Relaxed structures: Cmcm YGe(001) on P21/c LaTaO4(100)

4 cells of YGe(001) on 2 of LaTaO4(100), with [1-10] along [010]; the film is strained by −0.6% and −4.5% in the plane and +2.3% along its normal. The learned potential PET-MAD placed the film on the substrate, for up to three pairs of terminations. DFT then relaxed up to 6 Å on each side of the interface, with the rest of the substrate held and the rest of the film rigid, and the same atoms of each slab alone.

The interface (24 Ge, 24 La, 96 O, 24 Ta and 24 Y atoms), relaxed in r2SCAN+rVV10:
192
Lattice="5.5612 0 0 0 15.5979 0 0 0 48" pbc="T T F"
O 0.044 1.826 7.449
O 2.738 5.723 7.449
O 0.044 9.625 7.449
O 2.738 13.522 7.449
O 2.841 1.549 7.765
O 5.502 5.449 7.764
O 2.841 9.348 7.765
O 5.502 13.248 7.764
La 4.105 3.585 8.061
La 4.237 7.484 8.068
La 4.105 11.384 8.061
La 4.237 15.283 8.068
Ta 1.314 1.712 8.876
Ta 1.468 5.61 8.877
Ta 1.314 9.511 8.876
Ta 1.468 13.409 8.877
O 1.811 3.674 8.97
O 0.972 7.573 8.967
O 1.811 11.473 8.97
O 0.972 15.372 8.967
O 5.115 2.254 9.897
O 3.227 6.155 9.899
O 5.115 10.053 9.897
O 3.227 13.954 9.899
O 2.341 1.475 10.608
O 0.441 5.376 10.609
O 2.341 9.274 10.608
O 0.441 13.175 10.609
O 4.637 0.027 11.499
Ta 4.073 1.917 11.517
O 3.706 3.927 11.5
Ta 4.27 5.817 11.519
O 4.637 7.826 11.499
Ta 4.073 9.716 11.517
O 3.706 11.726 11.5
Ta 4.27 13.617 11.519
La 1.271 0.104 12.828
O 5.506 2.197 12.779
La 1.509 4.004 12.828
O 2.836 6.096 12.779
La 1.271 7.903 12.828
O 5.506 9.996 12.779
La 1.509 11.803 12.828
O 2.836 13.895 12.779
O 2.873 1.884 13.12
O 5.469 5.783 13.12
O 2.873 9.683 13.12
O 5.469 13.582 13.12
O 0.092 0.253 14.871
O 2.689 4.153 14.871
O 0.092 8.052 14.871
O 2.689 11.952 14.871
La 4.052 2.033 15.164
O 0.056 3.839 15.213
La 4.29 5.932 15.164
O 2.725 7.739 15.213
La 4.052 9.832 15.164
O 0.056 11.639 15.213
La 4.29 13.731 15.164
O 2.725 15.538 15.213
Ta 1.301 0.177 16.476
O 1.86 2.111 16.482
Ta 1.479 4.077 16.476
O 0.921 6.011 16.482
Ta 1.301 7.976 16.476
O 1.86 9.91 16.482
Ta 1.479 11.876 16.476
O 0.921 13.809 16.482
O 5.09 0.714 17.326
O 3.252 4.613 17.326
O 5.09 8.512 17.326
O 3.252 12.412 17.326
O 0.471 3.814 18.133
O 2.31 7.713 18.133
O 0.471 11.613 18.133
O 2.31 15.512 18.133
Ta 4.082 0.451 18.982
O 3.702 2.416 18.977
Ta 4.26 4.35 18.982
O 4.64 6.316 18.977
Ta 4.082 8.249 18.982
O 3.702 10.215 18.977
Ta 4.26 12.149 18.982
O 4.64 14.115 18.977
O 5.506 0.688 20.245
O 2.836 4.587 20.245
O 5.506 8.487 20.245
O 2.836 12.386 20.245
La 1.509 2.494 20.294
La 1.271 6.394 20.294
La 1.509 10.293 20.294
La 1.271 14.193 20.294
O 2.873 0.375 20.587
O 5.469 4.274 20.587
O 2.873 8.174 20.587
O 5.469 12.073 20.587
O 2.689 2.643 22.338
O 0.092 6.543 22.338
O 2.689 10.442 22.338
O 0.092 14.342 22.338
La 4.052 0.524 22.631
La 4.29 4.423 22.631
La 4.052 8.323 22.631
La 4.29 12.222 22.631
O 0.056 2.33 22.68
O 2.725 6.23 22.68
O 0.056 10.129 22.68
O 2.725 14.029 22.68
Ta 1.503 2.58 23.933
Ta 1.3 6.479 23.934
Ta 1.476 10.369 23.933
Ta 1.283 14.274 23.94
O 1.824 0.595 23.974
O 0.963 4.503 23.976
O 1.848 8.396 23.953
O 0.935 12.284 23.97
O 3.298 2.973 24.812
O 5.125 6.949 24.837
O 3.228 10.827 24.817
O 5.051 14.674 24.804
O 0.526 2.336 25.611
O 2.319 6.243 25.622
O 0.483 10.116 25.629
O 2.252 14.039 25.615
O 4.518 12.491 26.431
O 3.824 0.792 26.489
Ta 4.283 2.732 26.539
O 4.604 4.705 26.465
Ta 4.102 6.623 26.5
O 3.754 8.603 26.464
Ta 4.227 10.493 26.47
Ta 4.089 14.404 26.532
La 1.541 0.825 27.342
La 1.361 4.757 27.448
La 1.183 12.497 27.45
O 2.744 2.929 27.581
La 1.477 8.641 27.636
O 0.067 14.615 27.593
O 0.018 6.812 27.784
O 2.804 10.709 27.825
O 5.395 10.52 28.044
O 5.536 2.648 28.129
O 3.018 6.597 28.125
O 2.811 14.285 28.081
Y 4.614 6.591 29.945
Y 3.999 10.549 29.878
Y 0.454 2.581 30.345
Y 2.462 14.283 30.303
Ge 3.237 1.439 30.405
Ge 5.188 13.162 30.449
Ge 1.791 5.241 30.46
Ge 0.864 9.072 30.525
Ge 4.765 8.592 32.327
Ge 3.578 12.457 32.334
Ge 1.96 0.819 32.443
Y 3.295 3.613 32.406
Ge 0.38 4.731 32.395
Y 2.075 7.404 32.44
Y 0.854 11.341 32.428
Y 4.867 15.308 32.452
Ge 3.611 1.446 34.449
Ge 0.908 9.206 34.449
Y 3.592 10.317 34.444
Ge 5.103 13.122 34.449
Y 2.195 14.207 34.437
Y 0.696 2.539 34.469
Ge 2.224 5.316 34.499
Y 4.892 6.441 34.479
Ge 1.984 0.773 36.454
Y 3.463 3.58 36.48
Ge 0.593 4.673 36.454
Y 2.072 7.479 36.48
Ge 4.764 8.572 36.454
Y 0.682 11.379 36.48
Ge 3.374 12.472 36.454
Y 4.853 15.278 36.48
Ge 3.657 1.433 38.546
Y 0.78 2.534 38.519
Ge 2.267 5.333 38.546
Y 4.951 6.434 38.519
Ge 0.877 9.232 38.546
Y 3.561 10.333 38.519
Ge 5.048 13.132 38.546
Y 2.17 14.233 38.519
Y 3.468 3.571 40.545
Y 2.078 7.47 40.545
Y 0.688 11.369 40.545
Y 4.859 15.269 40.545
Ge 2.183 0.875 40.561
Ge 0.792 4.775 40.561
Ge 4.963 8.674 40.561
Ge 3.573 12.574 40.561

The strained slab of Cmcm YGe(001) alone (24 Ge and 24 Y atoms), relaxed in r2SCAN+rVV10:
48
Lattice="5.5612 0 0 0 15.5979 0 0 0 24" pbc="T T F"
Ge 3.453 1.304 6.901
Y 0.757 2.508 6.938
Ge 2.062 5.203 6.901
Y 4.928 6.408 6.938
Ge 0.672 9.103 6.901
Y 3.538 10.307 6.938
Ge 4.843 13.002 6.901
Y 2.148 14.207 6.938
Ge 2.015 0.769 8.918
Ge 0.625 4.669 8.918
Ge 4.796 8.568 8.918
Ge 3.406 12.468 8.918
Y 3.48 3.547 8.95
Y 2.09 7.447 8.95
Y 0.699 11.346 8.95
Y 4.87 15.246 8.95
Ge 3.709 1.423 11.005
Y 0.803 2.514 10.985
Ge 2.319 5.322 11.005
Y 4.974 6.414 10.985
Ge 0.929 9.222 11.005
Y 3.584 10.313 10.985
Ge 5.099 13.121 11.005
Y 2.193 14.213 10.985
Ge 2.05 0.773 12.984
Y 3.53 3.58 13.01
Ge 0.66 4.673 12.984
Y 2.139 7.479 13.01
Ge 4.831 8.572 12.984
Y 0.749 11.379 13.01
Ge 3.441 12.472 12.984
Y 4.92 15.278 13.01
Y 0.847 2.534 15.049
Y 5.018 6.434 15.049
Y 3.627 10.333 15.049
Y 2.237 14.233 15.049
Ge 3.724 1.433 15.076
Ge 2.334 5.333 15.076
Ge 0.944 9.232 15.076
Ge 5.114 13.132 15.076
Ge 2.249 0.875 17.091
Y 3.535 3.57 17.076
Ge 0.859 4.775 17.091
Y 2.145 7.47 17.076
Ge 5.03 8.674 17.091
Y 0.755 11.369 17.076
Ge 3.64 12.574 17.091
Y 4.926 15.269 17.076
